Relaxed structures: Li4CuNBrCl

In Li4CuNBrCl, every N atom was replaced by P or As. Each began in the structure of Li4CuNBrCl, and the atoms and the lattice relaxed within its symmetry.

Li4CuNBrCl (Imm2), relaxed in optPBE-vdW (VASP):
{"group": "Imm2", "cell": {"a": 3.706, "b": 6.135, "c": 11.78}, "sites": [["Br", "2b", 0, 0.5, 0.821], ["Cl", "2b", 0, 0.5, 0.1834], ["Cu", "2a", 0, 0, 0.0015], ["Li", "4d", 0, 0.274, 0.6229], ["Li", "4d", 0, 0.287, 0.3739], ["N", "2b", 0, 0.5, 0.5005]]}

Li4CuNBrCl (Imm2), relaxed in LDA (VASP):
{"group": "Imm2", "cell": {"a": 3.593, "b": 5.945, "c": 11.423}, "sites": [["Br", "2b", 0, 0.5, 0.8207], ["Cl", "2b", 0, 0.5, 0.1841], ["Cu", "2a", 0, 0, 0.0011], ["Li", "4d", 0, 0.2718, 0.6242], ["Li", "4d", 0, 0.2859, 0.3725], ["N", "2b", 0, 0.5, 0.5007]]}

Li4CuNBrCl (Imm2), relaxed in r2SCAN+D3(BJ) (our DFT code):
{"group": "Imm2", "cell": {"a": 3.636, "b": 6.041, "c": 11.55}, "sites": [["Br", "2b", 0, 0.5, 0.8217], ["Cl", "2b", 0, 0.5, 0.183], ["Cu", "2a", 0, 0, 0.0013], ["Li", "4d", 0, 0.2729, 0.6237], ["Li", "4d", 0, 0.2865, 0.3729], ["N", "2b", 0, 0.5, 0.5006]]}

Li4CuNBrCl (Imm2), relaxed in rev-vdW-DF2 (CP2K):
{"group": "Imm2", "cell": {"a": 3.684, "b": 6.105, "c": 11.725}, "sites": [["Br", "2b", 0, 0.5, 0.8205], ["Cl", "2b", 0, 0.5, 0.1841], ["Cu", "2a", 0, 0, 0.0026], ["Li", "4d", 0, 0.272, 0.6232], ["Li", "4d", 0, 0.2862, 0.3731], ["N", "2b", 0, 0.5, 0.5002]]}

Li4CuPBrCl (Imm2), unstable to distortion according to a learned potential, relaxed in PBEsol (Quantum ESPRESSO):
{"group": "Imm2", "cell": {"a": 4.091, "b": 6.137, "c": 13.084}, "sites": [["Br", "2b", 0, 0.5, 0.8091], ["Cl", "2b", 0, 0.5, 0.1979], ["Cu", "2a", 0, 0, 0.9702], ["Li", "4d", 0, 0.2466, 0.647], ["Li", "4d", 0, 0.2665, 0.3603], ["P", "2b", 0, 0.5, 0.5082]]}

Li4CuPBrCl (Imm2), unstable to distortion according to a learned potential, relaxed in r2SCAN (our DFT code):
{"group": "Imm2", "cell": {"a": 4.119, "b": 6.191, "c": 13.238}, "sites": [["Br", "2b", 0, 0.5, 0.8083], ["Cl", "2b", 0, 0.5, 0.1981], ["Cu", "2a", 0, 0, 0.9735], ["Li", "4d", 0, 0.2487, 0.6458], ["Li", "4d", 0, 0.267, 0.3606], ["P", "2b", 0, 0.5, 0.5073]]}

Li4CuPBrCl (Imm2), unstable to distortion according to a learned potential, relaxed in optPBE-vdW (VASP):
{"group": "Imm2", "cell": {"a": 4.16, "b": 6.208, "c": 13.227}, "sites": [["Br", "2b", 0, 0.5, 0.8097], ["Cl", "2b", 0, 0.5, 0.1966], ["Cu", "2a", 0, 0, 0.9695], ["Li", "4d", 0, 0.247, 0.6462], ["Li", "4d", 0, 0.2664, 0.3616], ["P", "2b", 0, 0.5, 0.5086]]}

Li4CuPBrCl (Imm2), unstable to distortion according to a learned potential, relaxed in r2SCAN+D3(BJ) (our DFT code):
{"group": "Imm2", "cell": {"a": 4.098, "b": 6.095, "c": 13.031}, "sites": [["Br", "2b", 0, 0.5, 0.8101], ["Cl", "2b", 0, 0.5, 0.1964], ["Cu", "2a", 0, 0, 0.9722], ["Li", "4d", 0, 0.2459, 0.6467], ["Li", "4d", 0, 0.2651, 0.3601], ["P", "2b", 0, 0.5, 0.5078]]}

Li4CuPBrCl (Imm2), unstable to distortion according to a learned potential, relaxed in rev-vdW-DF2 (CP2K):
{"group": "Imm2", "cell": {"a": 4.129, "b": 6.189, "c": 13.159}, "sites": [["Br", "2b", 0, 0.5, 0.8097], ["Cl", "2b", 0, 0.5, 0.1972], ["Cu", "2a", 0, 0, 0.9685], ["Li", "4d", 0, 0.2456, 0.6467], ["Li", "4d", 0, 0.266, 0.3611], ["P", "2b", 0, 0.5, 0.509]]}

Li4CuAsBrCl (Imm2), unstable to distortion according to a learned potential, relaxed in PBEsol (Quantum ESPRESSO):
{"group": "Imm2", "cell": {"a": 4.207, "b": 6.155, "c": 13.293}, "sites": [["As", "2b", 0, 0.5, 0.5102], ["Br", "2b", 0, 0.5, 0.8087], ["Cl", "2b", 0, 0.5, 0.2002], ["Cu", "2a", 0, 0, 0.96], ["Li", "4d", 0, 0.2428, 0.6521], ["Li", "4d", 0, 0.2652, 0.3583]]}

Li4CuAsBrCl (Imm2), unstable to distortion according to a learned potential, relaxed in r2SCAN (our DFT code):
{"group": "Imm2", "cell": {"a": 4.236, "b": 6.209, "c": 13.458}, "sites": [["As", "2b", 0, 0.5, 0.5092], ["Br", "2b", 0, 0.5, 0.8074], ["Cl", "2b", 0, 0.5, 0.2006], ["Cu", "2a", 0, 0, 0.9645], ["Li", "4d", 0, 0.2458, 0.6504], ["Li", "4d", 0, 0.266, 0.3587]]}

Li4CuAsBrCl (Imm2), unstable to distortion according to a learned potential, relaxed in optPBE-vdW (VASP):
{"group": "Imm2", "cell": {"a": 4.275, "b": 6.232, "c": 13.484}, "sites": [["As", "2b", 0, 0.5, 0.5106], ["Br", "2b", 0, 0.5, 0.8085], ["Cl", "2b", 0, 0.5, 0.1996], ["Cu", "2a", 0, 0, 0.9599], ["Li", "4d", 0, 0.2436, 0.6513], ["Li", "4d", 0, 0.2653, 0.3594]]}

Li4CuAsBrCl (Imm2), unstable to distortion according to a learned potential, relaxed in LDA (VASP):
{"group": "Imm2", "cell": {"a": 4.15, "b": 6.005, "c": 13.067}, "sites": [["As", "2b", 0, 0.5, 0.5104], ["Br", "2b", 0, 0.5, 0.8097], ["Cl", "2b", 0, 0.5, 0.2], ["Cu", "2a", 0, 0, 0.9585], ["Li", "4d", 0, 0.2406, 0.6531], ["Li", "4d", 0, 0.2635, 0.3576]]}

Li4CuAsBrCl (Imm2), unstable to distortion according to a learned potential, relaxed in r2SCAN+D3(BJ) (our DFT code):
{"group": "Imm2", "cell": {"a": 4.21, "b": 6.107, "c": 13.247}, "sites": [["As", "2b", 0, 0.5, 0.5098], ["Br", "2b", 0, 0.5, 0.8094], ["Cl", "2b", 0, 0.5, 0.1988], ["Cu", "2a", 0, 0, 0.9628], ["Li", "4d", 0, 0.2427, 0.6514], ["Li", "4d", 0, 0.2637, 0.3583]]}

Li4CuAsBrCl (Imm2), unstable to distortion according to a learned potential, relaxed in rev-vdW-DF2 (CP2K):
{"group": "Imm2", "cell": {"a": 4.249, "b": 6.208, "c": 13.401}, "sites": [["As", "2b", 0, 0.5, 0.5111], ["Br", "2b", 0, 0.5, 0.8087], ["Cl", "2b", 0, 0.5, 0.1997], ["Cu", "2a", 0, 0, 0.9591], ["Li", "4d", 0, 0.242, 0.6519], ["Li", "4d", 0, 0.2652, 0.3587]]}
